Relaxed structures from a DFT study of HfCp2Me2 adsorbed on bare Cu2O(111)

They can include metastable forms and reference structures, such as a clean host or a free molecule. Learned potentials proposed many of the starting structures, and made any amorphous part.

A slab (C12Cu64H16HfO32), relaxed in r2SCAN+rVV10 with the first 48 atoms held:
125
Lattice="11.9648 0 0 -5.9824 10.3618 0 0 0 30" pbc="T T F"
O 3.5 1.739 5
O 9.482 1.739 5
O 0.509 6.92 5
O 6.491 6.92 5
Cu -1.04 2.603 5.627
Cu 4.942 2.603 5.627
Cu -4.031 7.784 5.627
Cu 1.951 7.784 5.627
Cu 3.378 0.077 5.687
Cu 9.361 0.077 5.687
Cu 2.124 2.662 5.716
Cu 8.107 2.662 5.716
Cu 0.387 5.258 5.687
Cu 6.369 5.258 5.687
Cu -0.867 7.843 5.716
Cu 5.116 7.843 5.716
O 0.505 3.472 6.111
O 6.487 3.472 6.111
O -2.486 8.653 6.111
O 3.496 8.653 6.111
Cu -2.011 4.684 6.224
Cu 3.971 4.684 6.224
Cu -5.002 9.865 6.224
Cu 0.98 9.865 6.224
O -0.15 0.395 7.472
O 5.833 0.395 7.472
O -3.141 5.576 7.472
O 2.841 5.576 7.472
Cu 0.05 3.676 7.914
Cu 6.032 3.676 7.914
Cu -2.941 8.857 7.914
Cu 3.041 8.857 7.914
Cu 1.334 1.229 8.211
Cu 4.325 1.218 8.158
Cu 7.316 1.229 8.211
Cu 10.307 1.218 8.158
Cu -1.658 6.41 8.211
Cu 1.334 6.399 8.158
Cu 4.325 6.41 8.211
Cu 7.316 6.399 8.158
Cu 2.772 3.872 8.253
Cu 8.754 3.872 8.253
Cu -0.219 9.053 8.253
Cu 5.763 9.053 8.253
O 2.842 2.11 8.836
O 8.824 2.11 8.836
O -0.149 7.291 8.836
O 5.833 7.291 8.836
O 5.761 3.768 9.747
O -0.18 4.007 9.731
O -3.342 8.957 9.722
O 2.815 9.002 9.755
Cu 1.238 9.817 10.303
Cu -4.753 9.992 10.329
Cu 5.703 2.019 10.364
Cu 7.266 4.623 10.426
Cu 4.286 4.659 10.435
Cu -1.832 9.774 10.425
Cu 4.279 9.978 10.36
Cu -0.172 2.32 10.487
Cu -1.676 4.778 10.502
Cu 1.316 4.78 10.505
Cu -3.269 7.258 10.456
Cu 2.846 7.3 10.499
Cu 2.724 1.987 10.662
Cu 8.992 2.088 10.671
Cu 5.776 7.064 10.662
Cu -0.162 7.403 10.658
O 5.676 0.276 10.983
O -0.239 0.564 11.015
O 8.729 5.534 11.116
O 2.842 5.574 11.183
Cu 6.754 0.46 12.532
O 2.61 1.89 12.496
O 9.239 2.069 12.509
O 5.725 6.777 12.495
O -0.148 7.578 12.482
Cu 5.909 9.771 12.498
Cu 1.218 3.156 12.623
Cu 4.325 2.573 12.721
Cu -0.176 5.725 12.691
Cu -1.862 8.215 12.742
Cu 2.486 0.064 12.798
Cu -1.418 3.362 12.836
Cu 5.834 4.95 12.796
Cu 1.483 8.415 12.766
Cu 9.153 0.275 12.946
Cu 7.531 2.698 12.864
Cu 3.25 5 12.924
Cu 4.349 7.935 12.903
Cu 8.659 5.252 12.968
Cu 7.187 7.803 12.959
O 5.881 3.222 13.373
O -3.389 8.779 13.53
O 3.021 8.949 13.571
O 0.04 4.182 13.743
H 0.687 1.347 14.401
H 3.239 3.928 14.4
H 2.855 5.771 14.566
C 8.469 4.957 14.835
H -1.402 6.594 15.024
H 1.149 7.445 14.998
H 7.531 4.437 15.057
C 2.871 4.762 15.053
H 9.283 4.353 15.255
C 0.709 1.789 15.389
H 8.452 5.916 15.368
Hf 0.711 4.322 15.65
H 2.885 1.963 15.795
H 3.654 4.844 15.811
C -0.662 6.424 15.794
C 0.674 6.862 15.778
H 10.509 2.023 15.868
C 1.867 2.114 16.122
C -0.422 2.145 16.161
C -0.866 5.682 16.984
C 1.3 6.417 16.971
H 2.327 6.597 17.247
H -1.796 5.227 17.288
C 0.043 2.663 17.393
C 1.457 2.663 17.363
C 0.346 5.709 17.724
H 2.111 3.014 18.148
H -0.578 3.009 18.204
H 0.515 5.245 18.683

A slab (C12Cu64H16HfO32), relaxed in r2SCAN+rVV10 with the first 48 atoms held:
125
Lattice="11.9648 0 0 -5.9824 10.3618 0 0 0 30" pbc="T T F"
O 3.5 1.739 5
O 9.482 1.739 5
O 0.509 6.92 5
O 6.491 6.92 5
Cu -1.04 2.603 5.627
Cu 4.942 2.603 5.627
Cu -4.031 7.784 5.627
Cu 1.951 7.784 5.627
Cu 3.378 0.077 5.687
Cu 9.361 0.077 5.687
Cu 2.124 2.662 5.716
Cu 8.107 2.662 5.716
Cu 0.387 5.258 5.687
Cu 6.369 5.258 5.687
Cu -0.867 7.843 5.716
Cu 5.116 7.843 5.716
O 0.505 3.472 6.111
O 6.487 3.472 6.111
O -2.486 8.653 6.111
O 3.496 8.653 6.111
Cu -2.011 4.684 6.224
Cu 3.971 4.684 6.224
Cu -5.002 9.865 6.224
Cu 0.98 9.865 6.224
O -0.15 0.395 7.472
O 5.833 0.395 7.472
O -3.141 5.576 7.472
O 2.841 5.576 7.472
Cu 0.05 3.676 7.914
Cu 6.032 3.676 7.914
Cu -2.941 8.857 7.914
Cu 3.041 8.857 7.914
Cu 1.334 1.229 8.211
Cu 4.325 1.218 8.158
Cu 7.316 1.229 8.211
Cu 10.307 1.218 8.158
Cu -1.658 6.41 8.211
Cu 1.334 6.399 8.158
Cu 4.325 6.41 8.211
Cu 7.316 6.399 8.158
Cu 2.772 3.872 8.253
Cu 8.754 3.872 8.253
Cu -0.219 9.053 8.253
Cu 5.763 9.053 8.253
O 2.842 2.11 8.836
O 8.824 2.11 8.836
O -0.149 7.291 8.836
O 5.833 7.291 8.836
O 5.728 3.688 9.749
O -0.234 3.924 9.735
O 2.736 8.871 9.749
O -3.216 9.102 9.738
Cu 7.207 4.679 10.293
Cu 4.218 9.847 10.292
Cu 5.79 1.953 10.447
Cu -0.253 2.191 10.396
Cu -1.736 4.817 10.351
Cu -3.233 7.381 10.411
Cu -4.735 9.963 10.36
Cu 4.26 4.569 10.486
Cu 1.282 4.692 10.502
Cu 2.773 7.173 10.504
Cu 1.278 9.714 10.522
Cu -1.687 9.848 10.49
Cu 2.674 2.054 10.65
Cu 8.824 1.812 10.65
Cu 5.819 7.073 10.658
Cu -0.239 7.259 10.669
O 11.664 0.434 10.957
O 8.671 5.631 10.959
O 5.818 0.258 11.242
O 2.81 5.468 11.242
O 8.904 1.465 12.473
O 2.566 2.026 12.479
Cu 4.321 2.745 12.527
Cu 8.658 4.479 12.453
O 5.897 6.761 12.48
O -0.373 7.242 12.507
Cu 5.583 9.656 12.465
Cu 0.982 2.983 12.647
Cu 2.46 0.181 12.718
Cu 6.039 4.953 12.772
Cu -0.498 5.426 12.821
Cu -1.913 8.196 12.848
Cu 7.394 2.444 12.855
Cu 10.208 2.685 12.904
Cu 1.322 7.869 12.876
Cu 7.238 7.922 12.935
Cu 3.035 10.041 12.928
Cu 5.233 0.275 13.032
Cu 4.356 7.622 13.003
Cu 3.003 5.031 13.052
O 5.879 3.261 13.381
O -0.441 3.751 13.486
O 2.871 8.393 13.648
O -3.4 8.941 13.574
H 4.049 0.848 14.32
H 2.47 3.73 14.382
H 4.172 4.525 14.58
H 5.817 1.312 14.767
H 1.006 1.994 14.986
C 3.202 4.252 15.029
C 4.863 0.873 15.084
H 2.741 5.073 15.581
H -3.625 10.13 15.62
H -1.018 10.262 15.567
H 6.729 3.629 15.656
C 1.469 1.778 15.941
C 2.179 0.609 16.279
Hf 3.864 2.493 16.39
C 6.178 3.497 16.576
H 5.074 5.416 16.761
C 1.455 2.635 17.069
H 0.986 3.606 17.113
C 5.285 4.43 17.145
H 6.737 1.436 17.203
C 6.163 2.333 17.38
C 2.626 0.746 17.617
C 2.153 1.989 18.111
H 3.2 0.018 18.17
C 4.694 3.838 18.284
C 5.247 2.538 18.434
H 3.972 4.305 18.936
H 2.307 2.378 19.106
H 5.012 1.835 19.219

A slab (C12Cu64H16HfO32), relaxed in r2SCAN+rVV10 with the first 48 atoms held:
125
Lattice="11.9648 0 0 -5.9824 10.3618 0 0 0 30" pbc="T T F"
O 3.5 1.739 5
O 9.482 1.739 5
O 0.509 6.92 5
O 6.491 6.92 5
Cu -1.04 2.603 5.627
Cu 4.942 2.603 5.627
Cu -4.031 7.784 5.627
Cu 1.951 7.784 5.627
Cu 3.378 0.077 5.687
Cu 9.361 0.077 5.687
Cu 2.124 2.662 5.716
Cu 8.107 2.662 5.716
Cu 0.387 5.258 5.687
Cu 6.369 5.258 5.687
Cu -0.867 7.843 5.716
Cu 5.116 7.843 5.716
O 0.505 3.472 6.111
O 6.487 3.472 6.111
O -2.486 8.653 6.111
O 3.496 8.653 6.111
Cu -2.011 4.684 6.224
Cu 3.971 4.684 6.224
Cu -5.002 9.865 6.224
Cu 0.98 9.865 6.224
O -0.15 0.395 7.472
O 5.833 0.395 7.472
O -3.141 5.576 7.472
O 2.841 5.576 7.472
Cu 0.05 3.676 7.914
Cu 6.032 3.676 7.914
Cu -2.941 8.857 7.914
Cu 3.041 8.857 7.914
Cu 1.334 1.229 8.211
Cu 4.325 1.218 8.158
Cu 7.316 1.229 8.211
Cu 10.307 1.218 8.158
Cu -1.658 6.41 8.211
Cu 1.334 6.399 8.158
Cu 4.325 6.41 8.211
Cu 7.316 6.399 8.158
Cu 2.772 3.872 8.253
Cu 8.754 3.872 8.253
Cu -0.219 9.053 8.253
Cu 5.763 9.053 8.253
O 2.842 2.11 8.836
O 8.824 2.11 8.836
O -0.149 7.291 8.836
O 5.833 7.291 8.836
O 5.759 3.763 9.747
O -0.185 4 9.732
O -3.34 8.949 9.722
O 2.812 8.993 9.756
Cu 1.238 9.813 10.305
Cu -4.751 9.986 10.326
Cu 5.704 2.013 10.364
Cu 7.264 4.619 10.427
Cu 4.283 4.654 10.434
Cu -1.831 9.767 10.425
Cu 4.275 9.971 10.358
Cu -0.178 2.31 10.482
Cu -1.681 4.771 10.502
Cu 1.313 4.772 10.503
Cu -3.269 7.25 10.457
Cu 2.842 7.29 10.501
Cu 2.72 1.97 10.66
Cu 8.989 2.074 10.67
Cu 5.771 7.057 10.662
Cu -0.164 7.396 10.659
O 5.676 0.27 10.984
O -0.241 0.554 11.014
O 8.725 5.527 11.122
O 2.837 5.564 11.187
Cu 6.741 0.425 12.546
O 2.602 1.857 12.493
O 9.229 2.039 12.508
O 5.717 6.752 12.493
O -0.152 7.564 12.483
Cu 5.899 9.734 12.478
Cu 1.217 3.132 12.605
Cu 4.318 2.541 12.714
Cu -0.177 5.715 12.697
Cu 2.476 0.033 12.798
Cu -1.433 3.344 12.819
Cu 5.825 4.926 12.793
Cu -1.865 8.196 12.754
Cu 1.479 8.391 12.783
Cu 9.144 0.247 12.949
Cu 7.52 2.668 12.859
Cu 3.239 4.967 12.922
Cu 4.342 7.908 12.91
Cu 8.645 5.225 12.971
Cu 7.179 7.775 12.961
O 5.87 3.196 13.366
O -3.398 8.75 13.536
O 3.019 8.923 13.583
O 0.031 4.156 13.72
H 0.495 1.313 14.323
H 3.242 3.877 14.385
H 2.86 5.716 14.582
C 8.449 4.911 14.836
H 7.512 4.385 15.048
C 2.865 4.698 15.05
H 1.113 7.386 15.012
H -1.43 6.517 15.059
C 0.598 1.726 15.32
H 9.263 4.305 15.252
H 8.427 5.863 15.379
H 2.801 1.819 15.58
Hf 0.702 4.251 15.631
H 3.644 4.762 15.815
C -0.681 6.343 15.818
C 0.653 6.79 15.791
H 10.443 2.019 15.946
C 1.813 1.996 15.979
C -0.467 2.103 16.172
C -0.864 5.583 17.001
C 1.297 6.333 16.97
H 2.326 6.517 17.236
C 1.504 2.528 17.258
H -1.787 5.116 17.309
C 0.097 2.572 17.383
C 0.358 5.608 17.724
H 2.221 2.838 18.004
H -0.457 2.916 18.242
H 0.544 5.133 18.675

A slab (C12Cu64H16HfO32), relaxed in r2SCAN+rVV10 with the first 48 atoms held:
125
Lattice="11.9648 0 0 -5.9824 10.3618 0 0 0 30" pbc="T T F"
O 3.5 1.739 5
O 9.482 1.739 5
O 0.509 6.92 5
O 6.491 6.92 5
Cu -1.04 2.603 5.627
Cu 4.942 2.603 5.627
Cu -4.031 7.784 5.627
Cu 1.951 7.784 5.627
Cu 3.378 0.077 5.687
Cu 9.361 0.077 5.687
Cu 2.124 2.662 5.716
Cu 8.107 2.662 5.716
Cu 0.387 5.258 5.687
Cu 6.369 5.258 5.687
Cu -0.867 7.843 5.716
Cu 5.116 7.843 5.716
O 0.505 3.472 6.111
O 6.487 3.472 6.111
O -2.486 8.653 6.111
O 3.496 8.653 6.111
Cu -2.011 4.684 6.224
Cu 3.971 4.684 6.224
Cu -5.002 9.865 6.224
Cu 0.98 9.865 6.224
O -0.15 0.395 7.472
O 5.833 0.395 7.472
O -3.141 5.576 7.472
O 2.841 5.576 7.472
Cu 0.05 3.676 7.914
Cu 6.032 3.676 7.914
Cu -2.941 8.857 7.914
Cu 3.041 8.857 7.914
Cu 1.334 1.229 8.211
Cu 4.325 1.218 8.158
Cu 7.316 1.229 8.211
Cu 10.307 1.218 8.158
Cu -1.658 6.41 8.211
Cu 1.334 6.399 8.158
Cu 4.325 6.41 8.211
Cu 7.316 6.399 8.158
Cu 2.772 3.872 8.253
Cu 8.754 3.872 8.253
Cu -0.219 9.053 8.253
Cu 5.763 9.053 8.253
O 2.842 2.11 8.836
O 8.824 2.11 8.836
O -0.149 7.291 8.836
O 5.833 7.291 8.836
O -0.24 3.683 9.749
O 5.733 3.924 9.734
O -3.25 9.103 9.732
O 2.761 8.872 9.752
Cu -1.699 4.689 10.304
Cu 7.249 4.808 10.339
Cu 1.296 9.861 10.303
Cu -1.718 9.957 10.345
Cu -0.274 1.945 10.445
Cu 5.781 2.194 10.402
Cu -3.206 7.383 10.408
Cu 1.247 4.553 10.475
Cu 4.229 4.698 10.51
Cu 2.751 7.171 10.503
Cu 4.236 9.697 10.525
Cu -4.768 9.855 10.497
Cu 8.709 1.805 10.646
Cu 2.902 2.07 10.656
Cu -0.242 7.064 10.655
Cu 5.82 7.262 10.672
O 5.806 0.436 10.957
O -3.167 5.634 10.961
O 2.694 5.464 11.236
O 11.655 0.254 11.25
O 8.567 1.464 12.467
O 2.938 2.031 12.486
Cu 1.178 2.752 12.496
Cu 8.813 4.477 12.451
O -0.382 6.756 12.473
O 5.885 7.235 12.514
Cu -0.069 9.655 12.464
Cu 3.045 0.184 12.702
Cu 4.526 2.97 12.685
Cu -0.528 4.946 12.766
Cu 6.009 5.419 12.829
Cu -4.54 8.195 12.846
Cu 10.076 2.442 12.862
Cu 7.264 2.681 12.907
Cu -1.724 7.918 12.918
Cu 4.188 7.865 12.869
Cu 2.476 10.041 12.927
Cu 0.296 0.285 13.037
Cu 2.475 5.037 13.046
Cu 1.156 7.62 13.003
O -0.371 3.255 13.382
O 5.952 3.745 13.504
O 2.641 8.392 13.647
O -3.047 8.943 13.554
H 1.489 0.935 14.322
H 2.852 3.661 14.322
H 1.28 4.648 14.647
H -0.299 1.279 14.77
C 2.245 4.272 15.021
C 0.678 0.892 15.085
H 3.465 0.159 15.377
H 4.628 2.594 15.356
H 2.846 5.027 15.533
H -5.343 10.267 15.548
H -1.187 3.839 15.588
C 3.476 0.876 16.189
C 4.078 2.15 16.177
Hf 1.586 2.544 16.417
C -0.699 3.626 16.529
H 0.47 5.479 16.912
H 10.585 1.558 16.978
C -0.781 2.413 17.249
C 0.193 4.481 17.215
C 3.845 2.758 17.438
C 2.872 0.69 17.46
H 4.181 3.74 17.736
H -3.656 10.175 17.777
C 3.126 1.841 18.238
C 0.683 3.791 18.345
C 0.077 2.505 18.366
H 0.232 1.74 19.111
H 1.382 4.178 19.071
H 2.811 2.001 19.257

A slab (C12Cu64H16HfO32), relaxed in r2SCAN+rVV10 with the first 48 atoms held:
125
Lattice="11.9648 0 0 -5.9824 10.3618 0 0 0 30" pbc="T T F"
O 3.5 1.739 5
O 9.482 1.739 5
O 0.509 6.92 5
O 6.491 6.92 5
Cu -1.04 2.603 5.627
Cu 4.942 2.603 5.627
Cu -4.031 7.784 5.627
Cu 1.951 7.784 5.627
Cu 3.378 0.077 5.687
Cu 9.361 0.077 5.687
Cu 2.124 2.662 5.716
Cu 8.107 2.662 5.716
Cu 0.387 5.258 5.687
Cu 6.369 5.258 5.687
Cu -0.867 7.843 5.716
Cu 5.116 7.843 5.716
O 0.505 3.472 6.111
O 6.487 3.472 6.111
O -2.486 8.653 6.111
O 3.496 8.653 6.111
Cu -2.011 4.684 6.224
Cu 3.971 4.684 6.224
Cu -5.002 9.865 6.224
Cu 0.98 9.865 6.224
O -0.15 0.395 7.472
O 5.833 0.395 7.472
O -3.141 5.576 7.472
O 2.841 5.576 7.472
Cu 0.05 3.676 7.914
Cu 6.032 3.676 7.914
Cu -2.941 8.857 7.914
Cu 3.041 8.857 7.914
Cu 1.334 1.229 8.211
Cu 4.325 1.218 8.158
Cu 7.316 1.229 8.211
Cu 10.307 1.218 8.158
Cu -1.658 6.41 8.211
Cu 1.334 6.399 8.158
Cu 4.325 6.41 8.211
Cu 7.316 6.399 8.158
Cu 2.772 3.872 8.253
Cu 8.754 3.872 8.253
Cu -0.219 9.053 8.253
Cu 5.763 9.053 8.253
O 2.842 2.11 8.836
O 8.824 2.11 8.836
O -0.149 7.291 8.836
O 5.833 7.291 8.836
O 5.727 3.688 9.748
O -0.228 3.921 9.737
O 2.736 8.865 9.749
O -3.218 9.097 9.738
Cu 7.208 4.676 10.294
Cu 4.218 9.844 10.29
Cu 5.792 1.951 10.442
Cu -0.249 2.189 10.4
Cu -1.732 4.813 10.351
Cu -3.232 7.376 10.411
Cu -4.735 9.961 10.359
Cu 4.259 4.568 10.488
Cu 1.286 4.688 10.51
Cu 2.774 7.168 10.508
Cu 1.279 9.71 10.522
Cu -1.688 9.845 10.488
Cu 8.831 1.811 10.65
Cu 2.675 2.055 10.649
Cu 5.816 7.07 10.658
Cu -0.241 7.249 10.67
O 11.664 0.432 10.956
O 8.673 5.625 10.959
O 5.817 0.255 11.237
O 2.811 5.465 11.252
O 8.915 1.461 12.472
O 2.576 2.023 12.479
Cu 4.336 2.743 12.513
Cu 8.677 4.474 12.452
O 5.892 6.757 12.48
O -0.38 7.224 12.507
Cu 5.58 9.653 12.464
Cu 2.467 0.179 12.709
Cu 0.99 2.965 12.675
Cu 6.04 4.947 12.766
Cu -0.502 5.408 12.831
Cu -1.915 8.187 12.844
Cu 7.405 2.44 12.854
Cu 10.219 2.675 12.916
Cu 1.312 7.862 12.871
Cu 7.236 7.918 12.929
Cu 3.033 10.037 12.926
Cu 5.233 0.271 13.029
Cu 4.35 7.619 12.999
Cu 3.036 5.019 13.058
O 5.889 3.255 13.378
O -0.43 3.737 13.51
O 2.863 8.388 13.642
O -3.402 8.938 13.563
H 4.047 0.886 14.32
H 2.63 3.649 14.339
H 4.224 4.606 14.647
H 5.83 1.277 14.758
C 3.26 4.241 15.034
C 4.865 0.868 15.078
H 0.921 2.404 15.266
H 2.156 0.013 15.431
H -1.052 10.247 15.547
H 6.699 3.811 15.603
H 2.681 5.003 15.559
C 1.459 2.015 16.122
C 2.1 0.764 16.21
Hf 3.929 2.501 16.413
C 6.208 3.594 16.541
H 5.029 5.44 16.923
H 6.896 1.527 16.989
C 5.309 4.442 17.224
C 6.292 2.379 17.258
C 1.631 2.687 17.36
C 2.676 0.658 17.502
H 1.255 3.67 17.601
H -2.742 10.178 17.876
C 2.358 1.835 18.22
C 5.428 2.464 18.372
C 4.816 3.748 18.351
H 5.271 1.697 19.114
H 4.113 4.13 19.074
H 2.639 2.05 19.239
